Relaxed structures: PtRe on amorphous HfO2

The learned potential PET-MAD made the oxide and the electrode by melting and quenching. DFT then relaxed the atoms toward forces of 0.1 eV/Å.

A periodic stack of oxide and electrode (Hf42O84Pt41Re40), relaxed in r2SCAN:
207
Lattice="10.5 0 0 0 10.5 0 0 0 26.6918" pbc="T T T"
O 9.051 3.014 0.141
Hf 4.164 5.703 0.217
Hf 5.622 0.109 0.291
O 7.118 9.182 0.888
O 1.41 2.239 0.951
Hf 7.108 7.027 0.985
O 0.418 7.761 1.166
O 9.132 0.733 1.543
O 0.708 4.716 1.479
O 5.624 5.825 1.624
O 3.553 4.334 1.656
O 1.954 10.116 1.739
O 3.206 6.974 1.787
O 4.73 9.488 1.765
O 6.1 1.206 1.989
Hf 10.434 9.62 1.994
O 8.881 6.582 2.248
Hf 2.01 3.433 2.512
Hf 0.405 6.293 2.634
O 6.716 7.627 2.898
Hf 3.219 8.834 2.868
Hf 6.694 9.64 2.966
Hf 9.053 1.977 3.24
Hf 4.216 5.665 3.272
O 8.85 9.061 3.308
Hf 5.008 1.965 3.483
O 0.043 0.41 3.614
O 2.991 1.97 3.568
O 0.318 3.016 3.62
O 5.399 3.95 3.567
O 1.174 8.018 3.553
O 2.239 5.154 3.783
O 8.051 3.548 3.916
O 7.718 0.69 4.09
O 5.104 10.495 4.109
Hf 8.323 7.174 4.173
O 4.259 7.589 4.161
O 9.917 5.723 4.359
O 2.47 9.914 4.621
Hf 1.374 1.261 4.933
O 6.883 8.816 5.084
O 6.888 6.141 5.181
Hf 6.659 4.081 5.269
Hf 9.098 10.145 5.266
O 9.724 1.85 5.428
O 5.759 2.183 5.41
Hf 10.115 4.006 5.501
O 4.487 5.367 5.465
Hf 1.284 8.504 5.538
O 9.675 8.177 5.556
O 1.736 3.138 5.811
Hf 5.337 7.344 5.927
Hf 5.935 0.147 5.977
O 0.498 10.298 6.09
O 8.352 4.176 6.404
Hf 2.693 4.895 6.397
O 2.522 7.149 6.414
O 4.689 9.198 6.608
O 7.785 0.025 6.757
O 0.69 5.272 6.784
Pt 9.652 1.498 8.011
Pt 9.872 8.226 8
Pt 5.477 1.616 8.361
Pt 1.739 2.371 8.405
Re 2.303 7.769 8.374
Pt 8.972 4.076 8.463
Pt 4.654 6.571 8.54
Pt 3.686 4.127 8.706
Re 0.692 5.765 8.741
Pt 7.031 7.668 8.669
Re 4.575 9.417 8.652
Re 7.569 10.252 8.733
Pt 1.428 10.126 8.864
Pt 6.4 4.435 9.313
Re 3.409 0.934 9.803
Re 8.982 6.532 9.821
Re 7.594 2.03 9.99
Re 9.657 10.465 10.098
Re 10.401 2.483 10.214
Re 0.516 7.974 10.292
Re 2.694 6.579 10.512
Re 5.755 0.122 10.637
Re 5.264 7.974 10.707
Re 5.159 2.641 10.863
Re 3.03 9.13 10.922
Re 8.714 4.138 11.024
Pt 2.396 3.291 11.095
Pt 7.751 8.908 11.128
Pt 4.598 5.071 11.324
Pt 0.51 5.289 11.349
Re 7.051 6.053 11.36
Pt 1.33 0.904 11.639
Re 8.447 1.123 12.271
Pt 9.28 7.222 12.442
Re 10.246 9.55 12.446
Pt 3.802 1.065 12.51
Re 6.942 3.321 12.582
Pt 1.477 7.478 12.772
Pt 10.469 3.116 12.902
Pt 4.057 7.076 12.98
Pt 5.282 9.383 13.024
Re 2.456 4.914 13.089
Pt 8.582 5.048 13.574
Pt 6.713 7.26 13.619
Pt 4.524 3.361 13.679
Pt 6.309 1.12 13.821
Re 8.036 9.545 13.79
Pt 1.969 9.88 13.879
Re 10.19 0.747 14.365
Pt 2.04 2.45 14.485
Re 8.421 2.591 14.648
Pt 6.331 4.966 15.01
Pt 10.177 8.499 14.971
Pt 1.027 6.113 15.072
Re 4.052 0.436 15.181
Re 3.724 5.433 15.206
Re 3.116 7.998 15.352
Re 6.034 9.515 15.662
Pt 5.779 2.605 16.009
Re 7.959 7.245 16.09
Pt 9.047 4.806 16.151
Re 5.388 7.1 16.242
Re 8.426 10.393 16.202
Re 1.582 0.306 16.333
Re 0.119 2.373 16.354
Pt 1.902 4.128 16.698
Re 3.371 1.822 17.05
Re 8.192 2.237 17.135
Re 2.837 6.513 17.425
Re 4.102 9.139 17.512
Pt 0.24 6.324 17.647
Re 5.543 0.698 17.679
Pt 4.385 4.314 17.691
Pt 1.52 8.744 17.714
Pt 9.472 8.648 17.807
Pt 6.812 8.699 18.049
Pt 6.909 4.224 18.081
Pt 10.153 0.752 18.231
Re 8.284 6.263 18.299
Pt 10.049 3.745 18.483
Re 4.797 7.05 18.679
O 5.995 1.399 19.522
Hf 4.844 3.075 19.938
O 8.858 0.189 20.013
O 6.526 8.881 20.226
O 0.581 4.997 20.356
O 8.075 6.548 20.405
O 5.254 6.662 20.588
Hf 7.042 0.201 20.738
O 3.339 1.912 20.735
Hf 1.681 3.379 20.704
O 3.423 4.447 20.65
Hf 0.1 10.41 20.889
O 2.046 9.824 21.198
O 0.484 1.856 21.292
Hf 9.734 5.955 21.398
O 5.857 4.016 21.474
O 10.322 8.364 21.571
Hf 6.812 7.592 21.703
O 7.682 1.56 22.125
O 9.126 4.13 22.091
Hf 4.416 5.528 22.065
Hf 3.502 0.438 22.21
O 5.446 0.388 22.225
Hf 1.752 8.162 22.386
O 2.669 6.399 22.454
Hf 7.349 3.425 22.635
O 7.525 9.406 22.553
O 1.471 3.614 22.702
O 10.083 0.226 22.862
O 8.389 6.97 23
O 0.297 6.264 23.144
O 3.461 9.034 23.112
O 5.407 7.082 23.173
Hf 10.367 2.31 23.286
Hf 9.336 8.874 23.569
O 3.875 4.433 23.67
O 3.077 1.446 23.82
Hf 6.885 0.596 23.909
Hf 1.845 5.152 24.038
O 5.948 2.505 24.089
O 0.911 8.73 24.052
O 7.47 4.696 24.181
O 8.498 2.229 24.319
O 10.319 4.072 24.511
Hf 9.159 5.879 24.678
Hf 4.397 8.189 24.732
Hf 4.071 2.831 24.924
O 8.424 10.134 24.868
O 5.547 9.871 25.003
O 0.497 1.676 25.276
O 2.954 6.697 25.305
O 9.473 7.761 25.308
O 2.426 3.891 25.657
Hf 7.248 3.579 25.828
O 0.604 5.863 25.766
O 2.792 9.204 25.919
Hf 1.048 7.886 25.952
O 7.021 1.382 26.145
Hf 9.163 0.984 26.194
O 5.295 4.065 26.179
O 5.471 7.187 26.191
Hf 0.477 3.694 26.44
O 8.006 5.527 26.428
O 3.953 1.307 26.469
Hf 2.039 0.51 26.558
O 0.161 9.973 26.594

A periodic stack of oxide and electrode (Hf42O84Pt41Re40), relaxed in r2SCAN:
207
Lattice="10.5 0 0 0 10.5 0 0 0 26.645" pbc="T T T"
O 0.424 0.281 0.089
O 8.714 7.793 0.24
O 6.241 8.294 0.161
Hf 7.433 9.916 0.321
O 4.021 0.863 0.366
O 6.908 1.462 0.481
Hf 2.161 6.858 0.85
O 0.787 5.166 0.888
O 3.422 8.554 0.938
O 4.534 3.195 1.27
O 6.21 6.3 1.826
O 9.011 9.903 1.756
O 2.13 0.306 1.902
O 9.243 2.452 1.949
Hf 5.071 8.052 1.878
O 6.233 9.928 2.021
Hf 0.159 0.878 2.054
O 9.036 5.909 2.142
O 3.69 6.295 2.078
Hf 9.535 7.935 2.278
Hf 7.189 2.154 2.39
O 6.879 4.067 2.425
O 1.054 7.509 2.369
Hf 3.314 1.879 2.464
O 1.264 2.65 2.546
Hf 10.275 4.2 2.451
Hf 4.845 4.707 2.591
O 7.703 7.834 3.311
O 5.408 1.975 3.541
O 3.358 3.745 3.503
Hf 7.591 5.717 3.636
O 7.918 0.971 3.85
O 0.198 0.163 3.921
O 0.863 5.073 3.917
O 5.067 8.468 3.857
Hf 6.901 9.636 3.926
O 8.902 4.14 4.106
O 10.1 7.903 4.229
O 3.107 1.257 4.409
O 5.688 5.278 4.396
Hf 1.47 7.017 4.534
Hf 1.93 3.657 5.024
O 2.45 8.809 5.104
Hf 9.343 0.782 5.33
O 2.914 5.716 5.371
O 5.732 10.396 5.382
O 0.775 1.98 5.477
O 8.286 6.166 5.546
O 8.228 9.531 5.462
Hf 4.889 1.762 5.566
Hf 1.772 0.252 5.717
Hf 4.378 8.905 5.757
Hf 9.233 7.894 6.096
O 3.533 3.293 6.207
Hf 9.227 4.342 6.176
Hf 4.72 5.194 6.207
O 8.712 2.417 6.26
O 0.52 6.98 6.259
O 5.133 7.232 6.363
O 5.986 3.315 6.476
O 10.473 9.942 6.528
O 0.662 4.274 6.619
O 3.634 0.293 6.657
Pt 9.158 2.19 8.418
Pt 0.47 6.902 8.379
Pt 5.388 8.485 8.45
Pt 3.562 3.134 8.5
Re 6.335 3.153 8.514
Pt 6.526 0.586 8.623
Pt 8.385 4.857 8.633
Pt 2.91 5.903 8.573
Pt 8.345 7.764 8.647
Re 10.099 10.052 8.602
Pt 1.521 1.38 8.717
Re 0.793 4.149 8.707
Re 3.938 0.36 8.807
Pt 5.683 5.662 8.764
Pt 2.523 8.7 9.118
Re 5.061 1.976 10.446
Re 10.383 8.53 10.438
Re 8.094 9.824 10.382
Re 4.13 7.155 10.51
Re 6.6 7.474 10.635
Re 10.348 1.041 10.666
Pt 7.718 2.034 10.668
Re 9.781 3.689 10.72
Re 4.13 4.571 10.702
Re 1.065 5.761 10.659
Re 1.965 3.121 10.806
Re 5.326 9.779 10.797
Pt 8.938 6.32 10.856
Pt 6.815 4.613 11.021
Pt 2.771 0.446 11.232
Pt 2.061 8.29 11.815
Re 2.904 5.817 12.445
Re 9.837 9.919 12.547
Re 7.19 0.231 12.571
Re 7.918 8.279 12.684
Pt 3.96 2.636 12.769
Re 0.605 4.339 12.941
Pt 5.107 7.66 12.864
Pt 9.318 2.175 12.967
Re 8.617 4.864 13.031
Pt 10.282 6.996 12.986
Re 1.432 1.921 13.162
Pt 6.716 2.801 13.236
Re 5.191 4.9 13.242
Pt 4.632 0.006 13.298
Pt 1.876 10.021 13.946
Pt 1.941 7.274 14.384
Pt 7.03 6.438 14.52
Re 6.635 9.239 14.751
Re 2.673 4.454 14.936
Pt 9.963 0.289 15.018
Re 4.398 6.385 15.075
Re 3.919 8.844 15.132
Pt 9.161 8.062 15.235
Re 0.264 2.949 15.328
Re 5.057 3.108 15.275
Re 8.278 3.923 15.285
Re 10.422 5.525 15.285
Re 2.852 1.859 15.395
Pt 7.439 1.451 15.485
Pt 5.078 0.472 16.103
Re 1.09 9.067 16.304
Re 8.126 6.049 16.805
Re 2.336 6.688 16.84
Pt 5.921 7.603 16.811
Re 8.044 9.822 16.803
Re 1.894 3.61 17.141
Pt 6.74 3.643 17.344
Pt 4.284 4.893 17.253
Pt 9.526 1.504 17.369
Re 3.344 9.28 17.446
Pt 9.78 4.178 17.61
Re 10.353 6.984 17.565
Pt 1.69 0.922 17.715
Pt 4.127 2.278 17.779
Pt 10.325 9.527 18.374
Pt 5.787 9.891 18.411
Re 4.047 7.266 18.608
Pt 8.175 7.957 18.684
Pt 6.392 5.912 18.791
Pt 1.484 5.583 18.986
O 8.605 1.829 19.673
Hf 8.125 3.925 20.052
O 1.402 1.78 20.165
O 5.081 1.927 20.239
O 6.917 9.384 20.215
Hf 3.22 1.059 20.296
Hf 6.969 0.949 20.508
O 4.102 7.37 20.549
O 4.546 4.692 20.715
O 10.467 9.983 20.699
O 7.238 5.557 20.831
O 1.641 4.842 20.974
Hf 10.186 1.504 21.104
O 9.772 3.67 21.136
Hf 5.183 9.007 21.225
O 3.411 9.867 21.193
O 9.474 6.739 21.439
O 7.034 2.912 21.453
Hf 3.221 5.866 21.624
Hf 5.066 3.287 21.888
Hf 10.382 8.497 21.945
O 8.453 0.668 22.038
O 5.921 0.222 22.228
O 3.41 1.982 22.164
Hf 0.074 5.198 22.207
O 1.466 7.123 22.308
Hf 7.595 6.569 22.543
O 5.939 7.917 22.759
O 0.521 1.672 22.976
O 3.508 4.291 23.003
O 8.636 8.412 23.014
O 8.694 4.976 23.232
O 6.043 4.879 23.367
O 3.77 6.77 23.537
Hf 7.285 0.641 23.709
Hf 2.282 2.586 23.689
O 1.039 4.282 23.722
O 0.484 9.11 23.822
O 6.059 2.239 24.215
Hf 1.993 7.594 24.328
O 8.614 2.12 24.377
Hf 7.557 3.83 24.445
O 0.011 6.569 24.479
Hf 4.356 5.051 24.715
O 7.479 7.069 24.744
Hf 5.318 8.219 24.737
O 2.067 0.917 24.888
Hf 10.415 1.094 24.924
Hf 9.362 8.17 24.936
O 3.451 8.96 24.93
O 6.231 10.023 25.067
O 8.764 10.191 25.236
O 3.6 3.204 25.25
Hf 0.265 4.79 25.61
O 2.402 5.896 25.596
O 0.34 2.843 25.74
O 5.135 6.521 25.837
O 6.138 4.258 25.948
O 8.682 4.847 25.947
Hf 5.138 2.256 26.189
O 1.234 8.238 26.225
Hf 2.415 10.154 26.525
Hf 7.154 6.206 26.604

A periodic stack of oxide and electrode (Hf42O84Pt41Re40), relaxed in r2SCAN:
207
Lattice="10.5 0 0 0 10.5 0 0 0 26.5174" pbc="T T T"
Hf 0.195 4.493 0.135
Hf 2.584 10.36 0.228
O 0.628 0.63 0.306
O 5.295 0.664 0.376
O 8.816 5.373 0.562
Hf 5.916 9.204 0.781
O 6.244 5.015 0.856
O 1.109 6.231 0.912
O 1.965 3.674 1.088
O 3.736 6.198 1.084
O 6.956 7.471 1.168
O 7.338 2.247 1.31
Hf 0.208 8.245 1.448
Hf 9.475 1.207 1.535
O 9.769 3.242 1.48
O 4.311 3.007 1.751
O 2.005 8.995 1.758
Hf 7.917 4.146 1.99
O 3.233 0.705 2.052
O 9.416 9.62 2.061
Hf 5.502 6.402 2.223
O 4.786 8.372 2.335
Hf 5.412 1.416 2.445
O 6.683 10.252 2.411
Hf 2.319 6.034 2.686
O 0.673 1.384 2.761
Hf 2.361 2.606 2.849
O 0.338 7.209 3.105
O 6.77 5.298 3.361
O 4.162 5.459 3.444
Hf 3.406 9.36 3.526
O 6.461 2.738 3.632
O 1.435 4.505 3.554
O 8.802 1.155 3.665
O 9.021 4.475 3.812
Hf 8.016 9.574 3.833
O 2.604 7.503 3.917
O 7.757 7.675 4.049
O 4.643 0.41 4.058
O 3.766 2.992 4.307
O 1.672 9.838 4.497
Hf 0.182 0.741 4.64
Hf 5.335 4.344 4.781
O 1.427 2.43 4.878
O 9.764 9.402 4.921
Hf 0.117 4.193 5.029
Hf 0.811 7.927 5.01
Hf 7.939 5.982 5.053
O 7.005 0.067 5.345
Hf 7.462 2.126 5.262
O 4.39 8.745 5.404
O 10.08 6.171 5.519
O 5.899 6.33 5.513
O 7.212 4.109 5.746
O 9.511 2.451 5.765
Hf 5.016 0.067 6.081
O 5.502 2.172 6.086
Hf 2.994 3.004 6.244
O 3.998 4.808 6.26
O 2.261 7.191 6.272
O 3.05 0.922 6.38
Hf 4.293 6.951 6.54
O 1.351 4.212 6.725
Re 10.021 1.776 7.577
Re 1.608 0.615 7.679
Pt 10.077 6.93 7.819
Pt 1.837 8.542 7.779
Pt 7.692 5.747 8.081
Pt 5.917 1.562 8.216
Pt 9.544 9.737 8.24
Re 0.922 3.843 8.612
Pt 4.703 9.444 8.695
Pt 5.401 6.801 9.047
Pt 3.19 2.453 9.065
Re 8.929 3.926 9.34
Pt 5.716 4.036 9.432
Re 8.486 1.384 9.48
Re 7.077 9.727 9.483
Re 8.424 7.655 9.628
Re 2.477 10.284 9.867
Re 0.669 1.682 9.997
Re 3.294 5.191 9.989
Re 0.762 5.819 9.979
Re 3.109 7.678 9.954
Re 0.459 8.385 9.957
Re 5.31 1.438 10.611
Pt 7.269 5.715 11.072
Re 7.296 3.118 11.394
Pt 1.619 3.685 11.399
Pt 4.502 9.507 11.648
Re 4.27 3.512 11.658
Re 7.291 0.384 11.795
Re 2.919 1.334 11.799
Re 9.572 4.292 11.752
Pt 7.029 8.295 11.789
Re 9.479 1.677 11.911
Pt 9.815 6.891 11.881
Pt 9.644 9.521 11.895
Pt 4.692 6.647 11.969
Re 1.916 9.064 11.999
Re 2.017 6.572 12.115
Pt 5.764 1.873 13.307
Pt 5.839 4.593 13.471
Pt 0.831 0.29 13.581
Pt 8.293 5.686 13.644
Pt 0.427 2.924 13.781
Re 6.094 9.775 13.944
Pt 3.25 2.724 14.034
Pt 3.243 5.385 14.029
Re 3.577 0.127 14.129
Pt 8.141 3.078 14.074
Re 0.478 5.45 14.113
Re 6.052 7.179 14.14
Pt 0.629 8.1 14.097
Re 3.629 8.074 14.167
Pt 8.602 0.505 14.264
Pt 8.396 8.316 14.263
Re 5.385 1.215 15.784
Re 0.511 1.41 15.893
Pt 1.938 3.941 15.936
Re 7.102 5.514 15.94
Re 9.435 6.446 15.879
Re 2.039 6.797 15.933
Re 1.997 9.313 16.043
Re 9.878 9.562 16.089
Re 9.756 3.716 16.242
Pt 4.611 6.591 16.226
Pt 4.574 3.64 16.327
Re 4.598 9.329 16.319
Re 7.141 9.913 16.268
Pt 7.161 3.037 16.735
Pt 2.987 1.254 16.852
Re 8.88 1.118 17.108
Pt 6.733 7.681 17.429
Pt 0.594 5.329 17.745
Pt 0.403 7.948 17.813
Re 3.147 8.05 17.897
Re 0.789 2.755 17.969
Pt 3.205 5.329 18.15
Pt 8.538 5.308 18.13
Pt 0.758 0.055 18.166
Pt 6.386 0.929 18.254
Pt 5.877 5.047 18.265
Pt 8.652 9.295 18.421
O 3.375 8.16 19.861
O 0.586 2.883 19.989
O 2.902 4.287 20.136
O 0.677 6.889 20.089
O 9.042 4.751 20.195
O 5.893 6.425 20.16
O 5.822 2.369 20.389
O 0.586 10.449 20.386
Hf 0.676 4.946 20.504
O 8.538 8.628 20.61
Hf 7.14 4.707 20.718
Hf 3.832 6.18 20.716
Hf 0.049 8.537 20.843
O 5.779 9.993 21.05
Hf 4.05 2.936 21.142
Hf 6.742 8.042 21.167
Hf 10.459 1.515 21.278
Hf 3.715 9.564 21.335
O 3.22 1.049 21.377
O 8.587 1.125 21.53
O 4.987 4.715 21.851
Hf 6.669 1.266 21.952
O 2.203 5.801 21.979
O 7.638 6.222 22.048
O 4.583 7.689 22.025
O 1.791 9.051 22.116
O 7.282 3.404 22.324
O 10.425 4.617 22.465
O 10.136 7.678 22.703
O 2.786 3.24 22.92
O 0.905 1.482 23.015
O 5.023 2.215 22.96
O 6.753 8.582 23.087
O 4.142 9.961 23.357
Hf 9.168 5.977 23.469
Hf 3.073 1.272 23.556
Hf 1.676 4.752 23.622
Hf 5.988 4.209 23.66
Hf 1.006 8.637 23.927
O 7.067 0.706 23.99
Hf 4.809 8.091 24.028
O 2.775 7.475 24.181
O 9.841 9.954 24.228
O 7.789 4.862 24.53
O 5.475 6.072 24.527
Hf 7.933 9.325 24.548
O 1.907 10.416 24.691
O 0.339 5.845 24.821
O 8.599 7.381 24.931
Hf 0.139 1.279 24.951
O 0.621 3.285 25.074
O 2.877 5.008 25.344
O 5.615 3.164 25.389
O 6.242 8.301 25.462
O 3.152 1.822 25.616
Hf 6.899 1.546 25.886
O 8.946 1.759 25.881
Hf 7.14 6.301 25.95
O 1.04 8.372 26.023
Hf 2.595 6.958 26.121
O 3.856 8.773 26.204
Hf 3.792 3.523 26.448
O 7.642 10.129 26.389

A periodic stack of oxide and electrode (Hf42O84Pt41Re40), relaxed in r2SCAN:
207
Lattice="10.5 0 0 0 10.5 0 0 0 26.2175" pbc="T T T"
O 9.962 0.8 0.116
O 9.531 8.762 0.181
O 5.306 0.977 0.287
Hf 3.6 7.761 0.333
Hf 3.551 2.591 0.489
Hf 7.772 7.685 0.75
O 1.619 1.923 0.76
O 7.625 0.172 1.077
O 9.32 3.413 1.078
O 4.631 6.168 1.09
O 9.554 6.507 1.222
O 1.872 6.895 1.422
O 3.555 9.506 1.409
Hf 7.439 2.349 1.546
O 5.552 3.407 1.514
O 7.165 5.882 1.749
O 5.987 8.334 1.688
O 1.028 9.947 1.855
Hf 5.488 10.358 1.944
O 3.165 4.057 2.065
Hf 9.521 10.127 2.062
O 3.766 1.45 2.311
Hf 9.157 4.974 2.408
O 8.415 8.463 2.638
O 8.969 1.353 2.864
O 0.575 4.426 2.862
Hf 5.642 6.537 2.947
O 7.711 3.699 3.024
Hf 2.25 5.668 2.997
O 6.217 1.412 3.099
Hf 2.56 10.487 3.099
Hf 4.526 3.183 3.383
O 3.74 7.033 3.523
O 4.601 9.957 3.847
O 1.455 1.427 3.885
O 5.694 4.802 4.147
O 9.813 9.796 4.218
O 8.72 5.983 4.289
Hf 0.959 3.187 4.462
O 2.876 4.19 4.547
O 6.184 7.711 4.542
Hf 8.197 8.323 4.587
O 9.467 3.189 4.741
O 1.179 6.034 4.769
O 2.213 9.234 4.793
Hf 8.848 1.182 4.855
O 4.298 2.072 4.994
Hf 7.55 4.171 5.031
O 7.413 10.125 5.03
Hf 4.126 8.327 5.185
Hf 5.635 0.754 5.315
O 7.139 2.252 5.498
O 9.712 7.943 5.99
Hf 0.586 9.573 5.968
O 10.447 0.966 6.086
Hf 10.137 5.949 6.097
O 3.786 6.763 6.255
O 0.841 3.913 6.403
Hf 2.72 5.135 6.475
O 4.479 9.935 6.462
O 8.517 4.874 6.631
O 1.238 6.263 7.369
Pt 6.482 8.671 8.043
Pt 3.492 2.879 8.061
Pt 6.698 0.856 8.191
Pt 9.524 0.967 8.173
Pt 6.031 3.315 8.179
Re 0.708 3.27 8.292
Re 4.019 0.118 8.351
Pt 1.669 9.292 8.363
Pt 9.36 8.799 8.521
Pt 8.64 3.689 8.659
Pt 4.021 7.895 8.857
Pt 3.757 5.301 9.034
Re 1.103 5.403 9.16
Pt 6.335 5.999 9.164
Re 1.905 1.317 9.409
Pt 9.046 6.148 9.494
Re 8.196 0.157 10.217
Re 5.614 10.106 10.24
Re 7.439 8.128 10.262
Re 0.197 10.151 10.415
Pt 10.051 2.306 10.534
Pt 0.978 7.629 10.536
Re 5.86 3.697 10.569
Re 2.248 3.809 10.712
Pt 4.101 1.677 10.759
Pt 3.006 9.622 10.819
Re 5.14 7.784 11.199
Re 8.096 3.688 11.522
Pt 0.05 5.162 11.511
Pt 4.295 5.179 11.792
Re 1.602 1.3 11.92
Pt 6.561 1.546 11.898
Re 7.099 6.087 11.861
Pt 9.29 8.228 11.949
Pt 2.811 7.265 12.611
Pt 6.965 9.488 12.642
Pt 9.366 0.494 12.674
Pt 1.096 9.396 12.886
Pt 3.908 2.721 13.229
Pt 0.109 2.984 13.154
Re 2.102 4.814 13.193
Pt 4.387 9.331 13.26
Re 6.206 3.944 13.499
Pt 8.8 5.05 13.67
Re 0.375 6.804 13.673
Re 5.31 6.792 13.688
Re 8.12 2.434 14.094
Re 8.056 7.538 14.128
Pt 2.631 0.591 14.339
Re 5.712 0.82 14.46
Re 2.173 8.264 15.032
Re 8.02 10.389 15.042
Re 1.936 3.171 15.121
Re 10.213 8.906 15.061
Re 10.467 1.056 15.18
Pt 4.156 4.71 15.155
Re 6.098 8.627 15.286
Re 9.987 3.796 15.66
Pt 6.818 5.817 15.791
Re 1.618 5.787 15.908
Re 9.558 6.322 15.9
Re 4.164 2.089 16.045
Re 6.446 3.259 16.005
Pt 4.043 7.128 16.233
Pt 4.088 9.928 16.366
Re 8.645 2.019 16.725
Re 1.57 10.277 16.679
Re 8.087 8.213 16.817
Pt 6.324 0.712 17.068
Re 0.603 7.975 17.262
Re 9.553 10.213 17.373
Re 2.745 3.812 17.58
Pt 0.696 2.146 17.727
Pt 5.868 8.436 17.907
Pt 7.898 4.564 17.951
Pt 0.17 4.997 18.009
Re 5.142 3.239 18.169
Pt 5.272 5.753 18.245
Re 2.61 6.137 18.213
Pt 3.204 1.229 18.351
O 8.219 0.917 18.451
Pt 2.72 8.982 18.691
O 10.287 8.995 18.996
Hf 0.839 0.13 19.787
O 5.819 2.5 19.893
O 8.04 3.962 20.11
Hf 7.771 1.861 20.18
O 2.058 6.171 20.194
Hf 0.247 7.299 20.192
O 4.322 8.338 20.325
O 8.622 7.614 20.468
O 6.751 10.469 20.73
O 9.4 0.268 20.765
Hf 4.307 6.367 20.808
O 3.69 1 20.909
O 3.63 4.366 20.893
Hf 7.924 5.698 21.142
Hf 1.503 4.335 21.255
O 10.117 5.643 21.292
O 0.273 2.853 21.377
Hf 4.884 9.932 21.373
Hf 4.615 2.756 21.56
O 1.264 0.486 21.707
O 6.073 6.329 21.748
O 0.976 8.179 21.735
Hf 8.126 9.193 21.719
O 8.122 1.977 22.141
Hf 10.078 1.363 22.555
O 3.423 6.581 22.623
O 2.879 2.991 22.799
O 5.845 3.533 22.81
O 6.219 9.067 22.76
O 8.236 7.285 22.925
O 3.294 9.47 22.868
O 4.865 0.994 23.013
O 8.226 4.734 22.962
Hf 2.689 0.941 23.076
O 1.339 5.115 23.064
O 9.113 10.052 23.294
Hf 2.137 7.896 23.408
Hf 9.913 5.787 23.468
Hf 7.464 2.986 23.811
Hf 6.355 7.289 23.89
O 0.183 7.486 24.147
O 0.947 0.9 24.187
O 9.558 2.618 24.214
Hf 3.24 4.805 24.176
O 7.086 1.017 24.53
O 5.105 5.81 24.486
Hf 5.301 10.476 24.727
O 4.691 8.478 25.019
O 3.284 0.768 25.136
O 2.519 6.478 25.124
Hf 8.537 10.313 25.209
O 4.537 3.65 25.329
O 10.338 5.165 25.34
O 7.107 8.906 25.285
O 2.087 3.739 25.476
O 7.322 6.371 25.468
O 1.889 8.736 25.527
O 7.257 3.419 25.81
Hf 0.169 3.07 25.854
Hf 1.46 0.143 26.069
Hf 0.497 7.046 26.126
Hf 5.933 4.927 26.205
